Relaxed structures: Pnma BaSi2O5(100) on Fm-3m Li2Te(111)

1 cell of BaSi2O5(100) on 2 of Li2Te(111), with [001] along [10-1]; the film is strained by +3.7% and +0.1% in the plane and −1.1% along its normal. The learned potential PET-MAD placed the film on the substrate, for up to three pairs of terminations. DFT then relaxed up to 6 Å on each side of the interface, with the rest of the substrate held and the rest of the film rigid, and the same atoms of each slab alone.

The interface (6 Ba, 20 Li, 30 O, 12 Si and 10 Te atoms), relaxed in r2SCAN+rVV10:
78
Lattice="4.5849 0 0 0 7.9413 0 0 0 50.4" pbc="T T F"
Li 2.299 1.327 6.823
Li 0.007 5.297 6.823
Te 0.005 2.649 7.49
Te 2.297 6.619 7.49
Li 0.007 0.005 8.456
Li 2.3 3.975 8.456
Li 4.584 2.646 10.302
Li 2.292 6.617 10.302
Te 0 0 11.239
Te 2.292 3.971 11.239
Li 2.292 1.324 12.175
Li 0 5.294 12.175
Li 0 0 14.047
Li 2.292 3.971 14.047
Te 2.292 1.324 14.983
Te 0 5.294 14.983
Li 0 2.647 15.919
Li 2.292 6.618 15.919
Li 2.292 1.324 17.791
Li 0 5.294 17.791
Te 0.003 2.617 18.711
Te 2.298 6.629 18.71
Li 2.296 3.948 19.621
Li 0.01 7.933 19.761
Li 2.297 6.583 21.4
Li 0.016 2.605 21.505
Te 2.303 3.944 22.357
Te 0.059 7.866 22.726
Li 2.37 1.422 23.684
Li 2.45 6.329 23.975
Ba 4.581 3.757 25.08
O 2.458 2.001 25.484
O 2.505 5.479 25.592
O 1.464 7.717 26.686
Si 1.921 1.334 26.818
Si 1.916 6.168 26.889
O 0.602 2.203 27.287
O 0.58 5.314 27.317
O 2.898 1.369 28.134
O 2.876 6.134 28.214
Si 4.236 2.169 28.624
Si 4.224 5.319 28.66
O 3.82 3.741 28.909
O 0.237 1.499 29.926
O 0.242 5.97 29.963
Ba 2.302 7.721 30.473
Ba 0.412 3.75 31.663
O 2.433 1.978 32.196
O 2.435 5.522 32.195
O 3.473 7.72 33.277
Si 3.032 1.351 33.515
Si 3.034 6.148 33.515
O 4.362 2.188 33.976
O 4.365 5.311 33.973
O 2.071 1.34 34.845
O 2.071 6.159 34.843
Si 0.741 2.177 35.303
Si 0.741 5.321 35.303
O 1.182 3.749 35.54
O 0.144 1.552 36.624
O 0.139 5.947 36.621
Ba 2.705 7.722 37.154
Ba 0.011 3.75 38.345
O 2.572 1.981 38.878
O 2.57 5.519 38.877
O 1.603 7.721 40.012
Si 1.987 1.374 40.208
Si 1.987 6.127 40.207
O 0.642 2.184 40.663
O 0.643 5.316 40.666
O 2.932 1.428 41.545
O 2.932 6.073 41.545
Si 4.318 2.186 42.04
Si 4.317 5.316 42.04
O 3.955 3.75 42.303
O 0.263 1.359 43.274
O 0.261 6.144 43.274
Ba 2.314 7.723 43.57

The strained slab of Pnma BaSi2O5(100) alone (6 Ba, 30 O and 12 Si atoms), relaxed in r2SCAN+rVV10:
48
Lattice="4.5849 0 0 0 7.9413 0 0 0 32" pbc="T T F"
Ba 0.009 3.712 6.855
O 2.535 2.134 7.143
O 2.537 5.291 7.143
O 1.637 7.683 8.112
Si 2.004 1.307 8.379
Si 2.005 6.118 8.379
O 0.62 2.072 8.872
O 0.623 5.351 8.873
O 2.913 1.318 9.752
O 2.915 6.108 9.752
Si 4.264 2.116 10.214
Si 4.265 5.308 10.214
O 3.89 3.712 10.423
O 0.254 1.483 11.539
O 0.255 5.941 11.539
Ba 2.319 7.683 12.058
Ba 0.429 3.712 13.248
O 2.45 1.94 13.781
O 2.452 5.484 13.78
O 3.49 7.682 14.862
Si 3.049 1.313 15.1
Si 3.051 6.109 15.1
O 4.38 2.15 15.561
O 4.383 5.273 15.558
O 2.089 1.302 16.43
O 2.088 6.12 16.427
Si 0.758 2.139 16.888
Si 0.758 5.283 16.888
O 1.199 3.711 17.125
O 0.161 1.514 18.209
O 0.156 5.909 18.206
Ba 2.722 7.683 18.739
Ba 0.028 3.712 19.93
O 2.589 1.943 20.463
O 2.587 5.481 20.462
O 1.621 7.683 21.597
Si 2.004 1.336 21.793
Si 2.005 6.089 21.792
O 0.659 2.146 22.248
O 0.661 5.278 22.25
O 2.949 1.39 23.13
O 2.949 6.035 23.13
Si 4.335 2.148 23.625
Si 4.334 5.278 23.625
O 3.973 3.712 23.888
O 0.28 1.321 24.859
O 0.278 6.106 24.859
Ba 2.331 7.684 25.155
